Relaxed point defects in ZnAsNa (P4/nmm)

Each is one defect in a periodic cell, named by the atoms that it adds and removes. Nearby atoms may have rearranged, and its site needn't be the most stable one. Unless it was free, the lattice is the bulk crystal's, which may come from another functional.

One As vacancy (As15Na16Zn16, charge +3), loosely relaxed in r2SCAN:
47
Lattice="0 8.2858 -7.0527 8.2858 0 -7.0527 -8.2858 0 -7.0527" pbc="T T T"
Na -1.132 7.155 -18.685
Na 1.036 5.265 -16.636
As -1.03 3.099 -15.597
As -1.042 7.247 -15.632
As 3.106 7.248 -15.625
As -5.189 7.26 -15.598
Zn 1.031 3.356 -14.282
Zn -3.142 3.134 -14.073
Zn -5.154 5.147 -14.073
Zn -1.065 5.212 -14.07
Zn 3.132 5.21 -14.07
Zn -3.08 7.222 -14.074
Zn 1.024 7.245 -14.129
Zn 5.147 7.224 -14.073
As 1.037 5.102 -12.551
As 5.177 5.178 -12.554
As -3.11 5.178 -12.548
Na -5.197 3.093 -11.61
Na -1.129 3.197 -11.617
Na 3.201 3.2 -11.633
Na -5.091 7.16 -11.616
Na -1.024 7.267 -11.611
Na 3.098 7.257 -11.611
Na -3.02 1.037 -9.585
Na 5.089 1.035 -9.585
Na 1.035 5.092 -9.584
Na -3.109 5.179 -9.511
Na 5.177 5.178 -9.51
Na 1.034 1.035 -9.363
As -1.04 3.109 -8.573
As 3.108 3.111 -8.579
As -5.197 3.093 -8.542
As -1.023 7.267 -8.544
Zn -4.934 1.034 -7.228
Zn 7.002 1.038 -7.228
Zn 1.036 7.002 -7.229
Zn -1.042 1.028 -7.076
Zn 3.11 1.044 -7.075
Zn 1.041 3.109 -7.077
Zn -3.079 3.133 -7.021
Zn -1.063 5.148 -7.019
As -3.184 1.038 -5.501
As 1.034 1.035 -5.536
As 5.252 1.032 -5.5
As 1.031 5.251 -5.497
Na -1.033 3.098 -4.558
Na 1.036 1.034 -2.468

One As vacancy (As15Na16Zn16, charge -3), relaxed in r2SCAN:
47
Lattice="0 8.2858 -7.0527 8.2858 0 -7.0527 -8.2858 0 -7.0527" pbc="T T T"
Na -1.135 7.155 -18.689
Na 1.032 5.091 -16.574
As -1.056 3.123 -15.678
As -5.166 7.237 -15.674
As -1.008 7.282 -15.683
As 3.075 7.276 -15.695
Zn -0.976 5.142 -14.188
Zn 3.053 5.122 -14.219
Zn -3.143 7.308 -14.19
Zn 5.222 7.295 -14.223
Zn 1.038 7.276 -14.119
Zn -0.757 1.025 -13.677
Zn 1.041 2.788 -13.644
Zn -7.257 7.568 -13.634
As -3.109 5.177 -12.685
As 5.177 5.178 -12.703
As 1.047 5.233 -12.617
Na -5.181 3.112 -11.687
Na -1.038 7.247 -11.687
Na 3.108 7.245 -11.656
Na -1.13 3.199 -11.647
Na 3.205 3.203 -11.635
Na -5.083 7.155 -11.644
Na 1.035 1.035 -9.612
Na -3.111 5.179 -9.579
Na -3.195 1.034 -9.521
Na 5.262 1.036 -9.523
Na 5.176 5.179 -9.53
Na 1.035 5.267 -9.521
As -5.152 3.133 -8.705
As -1.07 7.225 -8.706
As -1.011 3.083 -8.647
As 3.073 3.076 -8.63
Zn -3.159 3.059 -7.171
Zn -0.986 5.236 -7.169
Zn -1.007 1.046 -7.068
Zn 3.077 1.028 -7.066
Zn 5.208 3.047 -7.139
Zn 1.026 3.079 -7.069
Zn 3.045 5.215 -7.136
Zn -5.461 1.045 -6.608
As -3.044 1.049 -5.563
As 5.118 1.021 -5.562
As 1.02 5.121 -5.566
As 1.034 1.036 -5.527
Na -1.04 3.112 -4.605
Na 1.034 1.036 -2.287

One As vacancy (As15Na16Zn16, charge -1), relaxed in r2SCAN:
47
Lattice="0 8.2858 -7.0527 8.2858 0 -7.0527 -8.2858 0 -7.0527" pbc="T T T"
Na -1.069 7.222 -18.742
Na 1.031 5.123 -16.569
As -1.136 3.206 -15.787
As -5.081 7.15 -15.787
As 3.12 7.234 -15.653
As -0.997 7.292 -15.669
Zn -1.026 5.165 -14.186
Zn -3.123 7.261 -14.187
Zn 3.058 5.15 -14.113
Zn 1.034 7.25 -14.108
Zn 5.205 7.297 -14.115
Zn -0.854 1.212 -13.943
Zn 0.859 2.918 -13.943
Zn -7.075 7.435 -13.945
As -3.108 5.178 -12.631
As 1.001 5.166 -12.587
As 5.178 5.178 -12.649
Na 3.138 3.138 -11.689
Na 3.117 7.234 -11.669
Na -5.182 3.107 -11.63
Na -1.107 3.171 -11.631
Na -5.112 7.184 -11.632
Na -1.037 7.251 -11.63
Na 5.177 5.178 -9.63
Na -3.168 1.034 -9.517
Na 5.231 1.038 -9.518
Na -3.112 5.176 -9.469
Na 1.037 5.234 -9.515
Na 1.035 1.036 -9.442
As -1.053 3.123 -8.603
As 3.063 3.066 -8.616
As -5.28 3.01 -8.456
As -0.939 7.348 -8.456
Zn -1.035 1.037 -7.054
Zn 3.104 1.036 -7.054
Zn -3.138 3.059 -7.065
Zn 1.033 3.105 -7.056
Zn 5.19 3.095 -7.135
Zn -0.99 5.207 -7.063
Zn 3.096 5.192 -7.133
Zn -5.368 0.863 -6.885
As -3.119 1.005 -5.539
As 1.034 1.035 -5.525
As 5.186 1.066 -5.536
As 1.065 5.191 -5.538
Na -1.051 3.121 -4.619
Na 1.034 1.036 -2.437

One As vacancy (As15Na16Zn16, charge -2, atomic moments summing to 0.5 μB), relaxed in r2SCAN:
47
Lattice="0 8.2858 -7.0527 8.2858 0 -7.0527 -8.2858 0 -7.0527" pbc="T T T"
Na -1.114 7.178 -18.713
Na 1.03 5.097 -16.568
As -1.086 3.152 -15.722
As -5.134 7.206 -15.719
As -1.004 7.284 -15.672
As 3.096 7.258 -15.683
Zn -0.996 5.147 -14.185
Zn 3.055 5.145 -14.169
Zn -3.136 7.287 -14.187
Zn 5.207 7.297 -14.171
Zn 1.036 7.263 -14.115
Zn -0.795 1.098 -13.812
Zn 0.97 2.825 -13.791
Zn -7.189 7.532 -13.783
As -3.109 5.178 -12.661
As 5.177 5.178 -12.679
As 1.027 5.193 -12.603
Na -5.182 3.108 -11.653
Na 3.181 3.178 -11.66
Na -1.036 7.249 -11.653
Na 3.114 7.24 -11.66
Na -1.129 3.195 -11.649
Na -5.088 7.16 -11.648
Na 1.035 1.035 -9.56
Na 5.177 5.177 -9.572
Na -3.187 1.032 -9.516
Na 5.255 1.039 -9.519
Na -3.11 5.179 -9.516
Na 1.039 5.259 -9.515
As -5.221 3.067 -8.573
As -1.031 3.101 -8.633
As 3.07 3.074 -8.62
As -1 7.291 -8.575
Zn -1.02 1.041 -7.062
Zn 3.089 1.033 -7.061
Zn -3.141 3.059 -7.12
Zn 1.028 3.092 -7.063
Zn 5.202 3.069 -7.135
Zn -0.988 5.214 -7.119
Zn 3.063 5.211 -7.132
Zn -5.422 0.973 -6.749
As -3.082 1.029 -5.551
As 5.153 1.043 -5.55
As 1.039 5.161 -5.552
As 1.034 1.035 -5.524
Na -1.046 3.118 -4.607
Na 1.034 1.036 -2.372

One As vacancy (As15Na16Zn16, charge -4, atomic moments summing to 0.3 μB), loosely relaxed in r2SCAN:
47
Lattice="0 8.2858 -7.0527 8.2858 0 -7.0527 -8.2858 0 -7.0527" pbc="T T T"
Na -1.115 7.204 -18.654
Na 1.035 5.098 -16.572
As -1.098 3.157 -15.744
As -5.119 7.198 -15.748
As 3.078 7.27 -15.664
As -1.022 7.262 -15.648
Zn -0.995 5.126 -14.189
Zn 3.074 5.124 -14.201
Zn -3.148 7.285 -14.194
Zn 5.213 7.273 -14.209
Zn 1.03 7.275 -14.118
Zn -0.757 1.025 -13.704
Zn 1.038 2.744 -13.622
Zn -7.257 7.615 -13.606
As -3.109 5.178 -12.657
As 1.037 5.211 -12.636
As 5.179 5.177 -12.648
Na -5.179 3.118 -11.693
Na -1.037 7.24 -11.694
Na 3.107 7.241 -11.676
Na -1.093 3.145 -11.617
Na 3.179 3.158 -11.602
Na -5.12 7.21 -11.612
Na 1.035 1.035 -9.712
Na -3.11 5.178 -9.589
Na 5.176 5.178 -9.584
Na -3.185 1.037 -9.523
Na 5.252 1.033 -9.527
Na 1.035 5.259 -9.519
As -5.113 3.168 -8.725
As -1.108 7.191 -8.727
As -1.012 3.087 -8.615
As 3.087 3.096 -8.596
Zn -3.148 3.082 -7.156
Zn -1.004 5.235 -7.15
Zn -1.001 1.034 -7.073
Zn 3.069 1.038 -7.073
Zn 1.034 3.081 -7.067
Zn 5.212 3.073 -7.142
Zn 3.061 5.233 -7.135
Zn -5.464 1.042 -6.634
As -3.054 1.038 -5.584
As 5.123 1.034 -5.585
As 1.03 5.144 -5.582
As 1.033 1.036 -5.51
Na -1.038 3.115 -4.622
Na 1.036 1.033 -2.214

One interstitial As atom (As17Na16Zn16, charge +1), loosely relaxed in r2SCAN:
49
Lattice="0 8.2858 -7.0527 8.2858 0 -7.0527 -8.2858 0 -7.0527" pbc="T T T"
Na -1.032 7.235 -18.695
Na 0.983 5.134 -16.557
As -1.073 3.127 -15.676
As -0.994 7.225 -15.678
As -5.17 7.226 -15.626
As 3.095 7.205 -15.554
Zn -3.12 3.137 -14.081
Zn 1.002 3.139 -14.122
Zn -1.032 5.177 -14.107
Zn 3.097 5.18 -14.05
Zn -3.066 7.216 -14.12
Zn 1.053 7.219 -14.079
Zn 5.16 7.227 -14.099
Zn -5.164 5.177 -14.05
As 0.9 1.023 -12.735
As -3.06 5.173 -12.557
As 0.995 5.181 -12.555
As 5.221 5.201 -12.576
As 3.111 1.022 -11.623
Na -5.171 3.059 -11.622
Na -1.033 3.12 -11.638
Na -1.037 7.234 -11.633
Na 3.106 7.293 -11.62
Na 3.123 3.709 -11.391
Na -5.194 6.624 -11.379
Na 1.112 1.042 -9.578
Na 5.105 1.031 -9.577
Na -3.066 1.032 -9.54
Na -3.059 5.142 -9.505
Na 0.993 5.213 -9.502
Na 5.232 5.219 -9.505
As -5.181 3.13 -8.574
As -1.008 3.129 -8.628
As -1.063 7.224 -8.629
As 3.12 3.152 -8.503
Zn -0.821 1.033 -7.284
Zn 7.04 1.032 -7.285
Zn -5.173 1.033 -7.224
Zn 3.109 1.036 -7.061
Zn -3.078 3.152 -7.075
Zn -1.035 5.177 -7.061
Zn 1.009 7.204 -7.075
Zn 1.056 3.128 -7.044
As -2.964 1.048 -5.683
As 1.006 1.037 -5.52
As 5.214 1.031 -5.522
As 0.995 5.154 -5.524
Na -1.037 3.12 -4.589
Na 1 1.034 -2.481

One interstitial As atom (As17Na16Zn16, charge +3), loosely relaxed in r2SCAN:
49
Lattice="0 8.2858 -7.0527 8.2858 0 -7.0527 -8.2858 0 -7.0527" pbc="T T T"
Na -1.042 7.247 -18.691
Na 0.955 5.161 -16.562
As -5.168 7.226 -15.662
As -1.03 3.095 -15.63
As 3.124 7.214 -15.605
As -1.04 7.26 -15.631
Zn 1.066 3.189 -14.157
Zn -3.136 7.155 -14.16
Zn -5.169 5.159 -14.072
Zn -1.034 5.177 -14.098
Zn 3.103 5.199 -14.07
Zn 1.052 7.233 -14.127
Zn 5.179 7.246 -14.105
As 1.062 1.002 -12.662
As -3.067 5.165 -12.583
As 1.002 5.184 -12.584
As 5.214 5.186 -12.583
Na -5.171 3.055 -11.648
Na -1.049 3.108 -11.636
Na -1.022 7.246 -11.636
Na 3.1 7.295 -11.644
As 3.123 1.015 -11.452
Na 3.106 3.737 -11.423
Na -5.18 6.579 -11.397
Na -3.07 1.036 -9.57
Na 1.005 1.05 -9.516
Na 5.227 1.031 -9.506
Na -3.027 5.174 -9.513
Na 0.959 5.181 -9.515
Na 5.255 5.187 -9.513
As -5.189 3.146 -8.617
As -1.073 3.113 -8.568
As 3.089 3.144 -8.556
As -0.997 7.247 -8.558
Zn -5.175 1.046 -7.297
Zn -0.855 1.033 -7.195
Zn 7.08 1.041 -7.184
Zn 3.109 1.036 -7.105
Zn 1.035 3.105 -7.054
Zn 5.161 3.12 -7.074
Zn -3.155 3.198 -7.112
Zn 1.087 7.155 -7.103
Zn -1.034 5.176 -7.036
As -3.117 1.08 -5.617
As 1.028 1.039 -5.544
As 5.19 1.023 -5.542
As 1.002 5.16 -5.532
Na -1.019 3.109 -4.578
Na 0.998 1.035 -2.516

One interstitial As atom (As17Na16Zn16, charge -1), loosely relaxed in r2SCAN:
49
Lattice="0 8.2858 -7.0527 8.2858 0 -7.0527 -8.2858 0 -7.0527" pbc="T T T"
Na -1.04 7.226 -18.681
Na 0.987 5.172 -16.601
As -0.97 7.159 -15.745
As -1.05 3.125 -15.49
As 3.053 7.229 -15.471
Zn -3.142 7.057 -14.389
Zn 1.02 3.17 -14.059
Zn -0.949 1.023 -13.965
Zn -3.136 3.204 -13.961
Zn -5.256 5.204 -14.04
Zn -1.023 5.206 -14.046
Zn 3.005 5.158 -14.043
Zn 5.155 7.137 -13.963
Zn 0.974 7.203 -14.031
As 1.104 1.03 -12.588
As 5.146 5.082 -12.568
As -3.14 5.267 -12.551
As 0.979 5.186 -12.463
Na -5.228 3.131 -11.629
Na -1.042 3.117 -11.637
Na 3.042 3.142 -11.567
Na 3.06 7.217 -11.639
Na -5.169 7.287 -11.578
Na -1.299 7.462 -11.53
Na 1.285 1.042 -9.614
Na 5.135 4.951 -9.583
Na -3.144 5.369 -9.569
Na -3.121 1.033 -9.519
Na 0.981 5.187 -9.526
Na 5.206 1.009 -8.667
As -5.311 3.212 -8.703
As -0.981 3.17 -8.71
As 2.998 7.153 -8.718
As 3.044 3.13 -8.408
As -1.038 7.212 -8.446
Zn -5.364 1.036 -7.351
Zn -0.855 1.028 -7.321
Zn -3.151 3.277 -7.339
Zn 0.967 3.136 -6.978
Zn -1.033 5.129 -7.008
Zn 1.041 7.199 -7.016
Zn 2.984 1.036 -6.899
As -3.115 1.024 -6.322
As 0.915 1.032 -5.473
As 5.156 1.03 -5.458
As 0.987 5.178 -5.448
Na -1.249 2.944 -4.491
As -3.396 1.123 -4.055
Na 0.833 1.034 -2.501

One interstitial As atom (As17Na16Zn16, charge -3), loosely relaxed in r2SCAN:
49
Lattice="0 8.2858 -7.0527 8.2858 0 -7.0527 -8.2858 0 -7.0527" pbc="T T T"
Na -0.95 7.276 -18.752
Na 1.01 5.092 -16.586
As -4.959 7.18 -15.79
As -1.047 3.028 -15.733
As -0.918 7.193 -15.689
As 3.056 7.15 -15.602
Zn -0.98 5.117 -14.182
Zn -3 7.234 -14.199
Zn 5.191 7.234 -14.231
Zn 1.079 7.303 -14.083
Zn 0.81 3.067 -13.952
Zn 3.105 5.162 -14.041
Zn -7.028 7.623 -13.878
As -3.084 5.108 -12.689
As 5.228 5.2 -12.572
As 1.057 5.339 -12.569
As 0.106 1.675 -12.011
As 2.357 0.91 -11.95
Na -5.136 3.029 -11.677
Na -1.013 7.267 -11.728
Na 3.2 7.292 -11.683
Na 3.084 3.478 -11.514
Na -4.997 6.737 -11.439
Na -1.055 3.92 -11.197
Na 4.976 0.948 -9.723
Na -2.895 1.025 -9.653
Na 5.292 5.133 -9.563
Na 1.079 1.062 -9.439
Na -3.292 5.011 -9.408
Na 1.086 5.317 -9.398
As -1.32 7.001 -8.95
As 3.092 3.111 -8.591
As -5.291 3.043 -8.466
As -1.053 3.093 -8.48
Zn 7.51 0.7 -7.183
Zn -4.974 0.938 -7.13
Zn -0.871 0.99 -7.084
Zn 3.118 1.012 -7.067
Zn 5.24 3.006 -7.141
Zn 3.14 5.201 -7.138
Zn -1.014 5.264 -7.135
Zn -3.09 3.072 -6.982
Zn 1.072 3.12 -7.018
As 5.139 0.971 -5.689
As -2.806 0.967 -5.633
As 1.058 5.214 -5.601
As 1.119 1.067 -5.472
Na -0.974 3.102 -4.642
Na 1.033 0.817 -2.408

One interstitial As atom (As17Na16Zn16, charge +2, atomic moments summing to 0.5 μB), loosely relaxed in r2SCAN:
49
Lattice="0 8.2858 -7.0527 8.2858 0 -7.0527 -8.2858 0 -7.0527" pbc="T T T"
Na -1.039 7.239 -18.693
Na 0.974 5.14 -16.557
As -1.053 3.111 -15.65
As -1.017 7.244 -15.65
As -5.17 7.222 -15.645
As 3.111 7.21 -15.582
Zn -3.124 3.13 -14.101
Zn 1.036 3.165 -14.145
Zn -5.168 5.167 -14.064
Zn -1.033 5.177 -14.103
Zn 3.101 5.189 -14.064
Zn -3.104 7.187 -14.145
Zn 1.054 7.225 -14.101
Zn 5.171 7.233 -14.1
As 0.971 1.015 -12.701
As -3.064 5.172 -12.569
As 1.001 5.181 -12.568
As 5.217 5.192 -12.577
As 3.113 1.02 -11.561
Na -5.172 3.058 -11.638
Na -1.043 3.117 -11.635
Na -1.026 7.238 -11.632
Na 3.105 7.295 -11.637
Na 3.122 3.738 -11.396
Na -5.186 6.588 -11.382
Na -3.066 1.034 -9.554
Na 1.061 1.038 -9.537
Na 5.157 1.031 -9.533
Na -3.043 5.156 -9.504
Na 0.982 5.2 -9.504
Na 5.238 5.214 -9.505
As -5.184 3.138 -8.595
As -1.043 3.118 -8.593
As -1.026 7.24 -8.591
As 3.104 3.146 -8.53
Zn -5.175 1.037 -7.275
Zn -0.834 1.032 -7.243
Zn 7.054 1.038 -7.24
Zn 3.109 1.035 -7.084
Zn -3.121 3.175 -7.095
Zn 1.054 7.179 -7.093
Zn 1.045 3.121 -7.047
Zn -1.034 5.178 -7.049
As -3.035 1.056 -5.65
As 1.015 1.038 -5.531
As 5.203 1.03 -5.53
As 0.999 5.16 -5.524
Na -1.029 3.116 -4.586
Na 0.997 1.035 -2.502

One interstitial Na atom (As16Na17Zn16, charge +1), relaxed in r2SCAN:
49
Lattice="0 8.2858 -7.0527 8.2858 0 -7.0527 -8.2858 0 -7.0527" pbc="T T T"
Na -1.04 7.224 -18.715
Na 1.005 5.167 -16.606
As 3.109 7.246 -15.721
As -0.983 3.112 -15.642
As -1.087 7.243 -15.641
As -5.177 7.254 -15.635
Zn 3.11 5.21 -14.182
Zn 1.023 7.269 -14.169
Zn 5.194 7.268 -14.169
Zn -0.996 1.035 -14.084
Zn 1.059 3.118 -14.105
Zn -1.033 5.177 -14.136
Zn -7.227 7.235 -14.106
Zn -3.128 7.234 -14.108
As 1.039 1.032 -12.552
As -3.097 5.124 -12.634
As 1.028 5.229 -12.632
As 5.19 5.228 -12.633
Na -5.178 3.069 -11.675
Na -1.041 3.126 -11.658
Na 3.109 3.513 -11.727
Na -5.178 6.842 -11.73
Na -1.028 7.226 -11.661
Na 3.107 7.286 -11.672
Na 3.109 1.035 -10.608
Na -3.144 1.035 -9.555
Na -3.075 5.169 -9.556
Na 1 5.185 -9.555
Na 5.216 5.184 -9.554
Na 0.643 1.034 -9.477
Na 5.577 1.036 -9.478
As 3.107 3.109 -8.668
As -5.179 3.1 -8.585
As -1.089 3.112 -8.587
As -0.984 7.243 -8.587
Zn 3.109 1.034 -7.139
Zn -3.13 3.116 -7.053
Zn 1.02 3.085 -7.116
Zn 5.194 3.083 -7.116
Zn 3.108 5.143 -7.13
Zn -1.035 5.176 -7.084
Zn -5.177 1.034 -7.035
Zn -1.072 1.033 -7.032
As 1.043 1.035 -5.591
As 5.175 1.032 -5.591
As 1.028 5.124 -5.58
As -3.106 1.031 -5.501
Na -1.028 3.126 -4.608
Na 1.074 1.035 -2.502

One interstitial Zn atom (As16Na16Zn17, charge +2), relaxed in r2SCAN:
49
Lattice="0 8.2858 -7.0527 8.2858 0 -7.0527 -8.2858 0 -7.0527" pbc="T T T"
Na -1.045 7.234 -18.709
Na 1.023 5.153 -16.608
As 3.114 7.351 -15.835
As -0.951 3.095 -15.608
As -5.174 7.258 -15.63
As -1.116 7.259 -15.608
Zn 3.109 5.2 -14.195
Zn 1.036 7.297 -14.209
Zn 5.188 7.294 -14.205
Zn -1.01 1.034 -14.075
Zn 1.087 3.115 -14.068
Zn -1.029 5.176 -14.133
Zn -7.198 7.245 -14.065
Zn -3.151 7.24 -14.07
As -3.111 5.089 -12.667
As 1.049 5.263 -12.664
As 5.171 5.26 -12.66
As 1.141 1.038 -12.438
Na -5.174 3.073 -11.655
Na -1.047 3.119 -11.655
Na 3.109 3.526 -11.725
Na -5.173 6.828 -11.745
Na -1.016 7.235 -11.656
Na 3.11 7.282 -11.653
Zn 3.097 1.028 -10.616
Na -3.143 1.036 -9.559
Na -3.092 5.149 -9.557
Na 1.017 5.202 -9.553
Na 5.205 5.198 -9.551
Na 0.623 1.037 -9.473
Na 5.582 1.035 -9.474
As 3.103 3 -8.781
As -5.18 3.098 -8.577
As -1.123 3.098 -8.55
As -0.95 7.259 -8.551
Zn 1.028 3.058 -7.153
Zn 5.183 3.056 -7.157
Zn 3.11 1.033 -7.121
Zn 3.113 5.149 -7.148
Zn -1.033 5.178 -7.079
Zn -5.174 1.035 -7.043
Zn -1.061 1.036 -7.019
Zn -3.159 3.107 -7.008
As 1.048 1.036 -5.59
As 5.174 1.031 -5.59
As 1.05 5.091 -5.61
As -3.209 1.028 -5.383
Na -1.018 3.119 -4.604
Na 1.073 1.036 -2.506

One interstitial Zn atom (As16Na16Zn17, charge +1, atomic moments summing to 0.5 μB), relaxed in r2SCAN:
49
Lattice="0 8.2858 -7.0527 8.2858 0 -7.0527 -8.2858 0 -7.0527" pbc="T T T"
Na -1.045 7.24 -18.71
Na 1.029 5.155 -16.604
As 3.108 7.294 -15.769
As -0.98 3.113 -15.635
As -1.087 7.242 -15.633
As -5.177 7.253 -15.628
Zn 3.104 5.22 -14.171
Zn 1.042 7.27 -14.186
Zn 5.188 7.269 -14.181
Zn -0.989 1.028 -14.097
Zn 1.062 3.111 -14.088
Zn -1.031 5.176 -14.134
Zn -3.13 7.242 -14.089
Zn -7.224 7.252 -14.085
As -3.094 5.116 -12.631
As 1.029 5.236 -12.629
As 5.189 5.228 -12.633
As 1.084 1.032 -12.5
Na -5.178 3.077 -11.664
Na -1.044 3.118 -11.658
Na 3.107 3.48 -11.728
Na -5.176 6.874 -11.733
Na -1.022 7.233 -11.659
Na 3.107 7.277 -11.661
Zn 3.107 1.032 -10.614
Na -3.145 1.036 -9.555
Na -3.085 5.163 -9.554
Na 1.015 5.19 -9.554
Na 0.663 1.037 -9.483
Na 5.553 1.034 -9.484
Na 5.195 5.195 -9.55
As 3.11 3.059 -8.717
As -5.178 3.102 -8.574
As -1.097 3.115 -8.585
As -0.973 7.24 -8.587
Zn 3.109 1.034 -7.129
Zn 1.03 3.083 -7.129
Zn 5.178 3.082 -7.136
Zn 3.116 5.133 -7.122
Zn -1.033 5.177 -7.079
Zn -5.176 1.034 -7.034
Zn -1.077 1.04 -7.041
Zn -3.131 3.102 -7.03
As 1.044 1.035 -5.592
As 5.176 1.032 -5.593
As 1.031 5.124 -5.583
As -3.153 1.035 -5.447
Na -1.019 3.114 -4.607
Na 1.074 1.036 -2.503

As in place of one Na atom (As17Na15Zn16, charge +2), loosely relaxed in r2SCAN:
48
Lattice="0 8.2858 -7.0527 8.2858 0 -7.0527 -8.2858 0 -7.0527" pbc="T T T"
Na -1.093 7.211 -18.708
Na 1.055 5.153 -16.589
As -0.965 7.363 -15.746
As -1.009 3.105 -15.601
As 3.118 7.228 -15.65
As -5.199 7.281 -15.577
Zn 1.043 3.125 -14.053
Zn 3.128 5.18 -14.108
Zn 1.091 7.247 -14.105
Zn 5.159 7.247 -14.1
Zn -3.168 7.316 -14.072
Zn -1.097 1.02 -14.037
Zn -0.962 5.084 -14.035
Zn -7.266 7.207 -14.049
As 5.231 5.11 -12.613
As -3.042 5.239 -12.644
As 1.06 5.192 -12.552
As 0.942 1.017 -12.446
Na -5.188 3.063 -11.624
Na -1.096 3.115 -11.636
Na 3.081 3.08 -11.563
Na -1.012 7.248 -11.584
Na -5.204 7.265 -11.563
Na 3.104 7.271 -11.619
Na -3.161 1.031 -9.562
As 0.506 0.994 -9.646
Na 5.169 1.029 -9.504
Na -3.101 5.19 -9.522
Na 1.054 5.178 -9.522
Na 5.19 5.165 -9.516
As -0.978 3 -8.664
As 3.125 3.121 -8.607
As -1.008 7.246 -8.553
As -5.194 3.073 -8.541
Zn 3.08 1.034 -7.123
Zn 1.089 3.074 -7.075
Zn 5.159 3.1 -7.069
Zn 3.128 5.163 -7.069
Zn -5.15 1.045 -7.013
Zn -3.134 3.036 -7.031
Zn -0.967 5.238 -6.975
Zn -1.049 1.03 -6.945
As -3.11 1.025 -5.469
As 1.028 1.021 -5.534
As 5.125 1.036 -5.517
As 1.073 5.129 -5.51
Na -1.018 3.103 -4.529
Na 1.028 1.032 -2.466

As in place of one Na atom (As17Na15Zn16, charge -2), loosely relaxed in r2SCAN:
48
Lattice="0 8.2858 -7.0527 8.2858 0 -7.0527 -8.2858 0 -7.0527" pbc="T T T"
Na -0.904 7.382 -18.564
Na 1.036 5.343 -16.581
As -1.113 3.165 -15.663
As -5.121 7.172 -15.666
As -1.073 7.213 -15.519
As 3.143 7.198 -15.506
Zn 1.024 3.228 -14.234
Zn 1.03 7.272 -14.09
Zn -3.12 3.157 -14.003
Zn -5.128 5.164 -14.005
Zn -1.1 5.174 -14.003
Zn 3.14 5.16 -13.999
Zn -3.114 7.186 -14.006
Zn 5.181 7.199 -13.998
As 1.026 1.025 -13.022
As 1.027 5.151 -12.537
As -3.115 5.172 -12.386
As 5.169 5.169 -12.42
Na -5.185 3.102 -11.605
Na -1.039 7.245 -11.608
Na 3.099 7.244 -11.602
Na -0.914 2.971 -11.505
Na 2.961 2.961 -11.512
Na -5.316 7.376 -11.503
As 1.027 1.033 -10.607
Na -2.943 1.035 -9.529
Na 5 1.018 -9.53
Na 1.014 4.998 -9.534
Na -3.118 5.174 -9.468
Na 5.173 5.171 -9.49
As -5.135 3.15 -8.624
As -1.098 7.187 -8.624
As -1.092 3.143 -8.454
As 3.128 3.126 -8.466
Zn -5.057 1.022 -7.181
Zn 7.11 1.028 -7.18
Zn 1.03 7.108 -7.182
Zn -1.014 1.03 -7.037
Zn 3.072 1.023 -7.033
Zn 1.022 3.069 -7.039
Zn -3.127 3.141 -6.947
Zn -1.089 5.179 -6.946
As -3.133 1.026 -5.484
As 5.188 1.028 -5.482
As 1.029 5.187 -5.484
As 1.028 1.028 -5.433
Na -1.041 3.099 -4.55
Na 1.029 1.029 -2.396

As in place of one Na atom (As17Na15Zn16, charge -4), loosely relaxed in r2SCAN:
48
Lattice="0 8.2858 -7.0527 8.2858 0 -7.0527 -8.2858 0 -7.0527" pbc="T T T"
Na -0.855 7.402 -18.575
Na 1.079 5.323 -16.559
As -1.038 3.181 -15.696
As -5.069 7.213 -15.696
As 3.311 7.077 -15.523
As -1.081 7.166 -15.433
Zn 1.063 3.178 -14.267
Zn 1.129 7.466 -14.152
Zn -3.063 3.075 -13.99
Zn -1.112 5.135 -13.971
Zn 3.119 5.115 -13.963
Zn -5.156 5.228 -13.981
Zn -3.131 7.188 -13.959
Zn 5.222 7.287 -13.97
As 1.086 1.035 -13.018
As 1.022 5.147 -12.551
As -3.145 5.146 -12.383
As 5.141 5.215 -12.394
Na -5.159 2.972 -11.718
Na 3.115 7.385 -11.713
Na -1.025 7.247 -11.616
Na -0.874 2.96 -11.509
Na 2.858 2.885 -11.443
Na -5.432 7.471 -11.421
As 0.819 1.043 -10.27
Na -2.831 1.037 -9.523
Na 5.177 1.025 -9.459
Na 1.067 5.009 -9.503
Na -3.047 5.125 -9.479
Na 5.235 5.229 -9.497
As -5.075 3.143 -8.643
As -1.046 7.163 -8.648
Zn 2.249 1.04 -8.49
As 3.327 3.274 -8.509
As -1.084 3.169 -8.353
Zn -5.072 1.033 -7.21
Zn 7.232 1.034 -7.182
Zn 1.066 7.183 -7.214
Zn 1.121 2.887 -7.093
Zn -1.021 1.025 -6.962
Zn -3.134 3.159 -6.884
Zn -1.106 5.217 -6.906
As 5.331 1.038 -5.475
As 1.032 5.21 -5.505
As -3.192 1.028 -5.446
As 0.967 1.032 -5.335
Na -1.026 3.096 -4.57
Na 1.037 1.034 -2.385

As in place of one Na atom (As17Na15Zn16, charge +1, atomic moments summing to 0.5 μB), loosely relaxed in r2SCAN:
48
Lattice="0 8.2858 -7.0527 8.2858 0 -7.0527 -8.2858 0 -7.0527" pbc="T T T"
Na -1.009 7.334 -18.663
Na 1.072 5.173 -16.591
As -5.154 7.241 -15.661
As -1.028 3.133 -15.638
As -1.055 7.234 -15.606
As 3.109 7.22 -15.624
Zn 1.088 3.088 -14.143
Zn -5.133 5.187 -14.123
Zn 3.151 5.16 -14.124
Zn 1.09 7.226 -14.077
Zn 5.162 7.236 -14.107
Zn -7.211 7.259 -14.136
Zn -3.168 7.283 -14.075
Zn -0.967 5.026 -13.962
As 1.052 1.036 -12.651
As 1.098 5.14 -12.56
As 5.23 5.126 -12.587
As -3.056 5.216 -12.595
Na -5.156 3.098 -11.651
Na -1.007 3.017 -11.616
Na 3.04 3.02 -11.55
Na -1 7.207 -11.597
Na 3.14 7.232 -11.647
Na -5.258 7.333 -11.559
Na -3.166 1.021 -9.58
Na 5.17 1.031 -9.507
Na 5.17 5.136 -9.544
Na -3.119 5.212 -9.547
Na 1.074 5.169 -9.517
As 0.081 1.015 -9.392
As -5.144 3.108 -8.626
As -1.044 3.096 -8.562
As 3.119 3.122 -8.568
As -1.023 7.212 -8.588
Zn -5.179 1.039 -7.116
Zn 3.07 1.024 -7.132
Zn 7.251 1.028 -7.052
Zn 5.168 3.11 -7.056
Zn -3.152 3.06 -7.029
Zn 1.093 3.094 -7.039
Zn -0.97 5.325 -6.899
Zn -1.047 1.018 -6.842
As 5.168 1.026 -5.554
As -3.141 1.028 -5.497
As 1.049 1.02 -5.503
As 1.097 5.187 -5.515
Na -1.002 3.125 -4.549
Na 1.041 1.032 -2.475
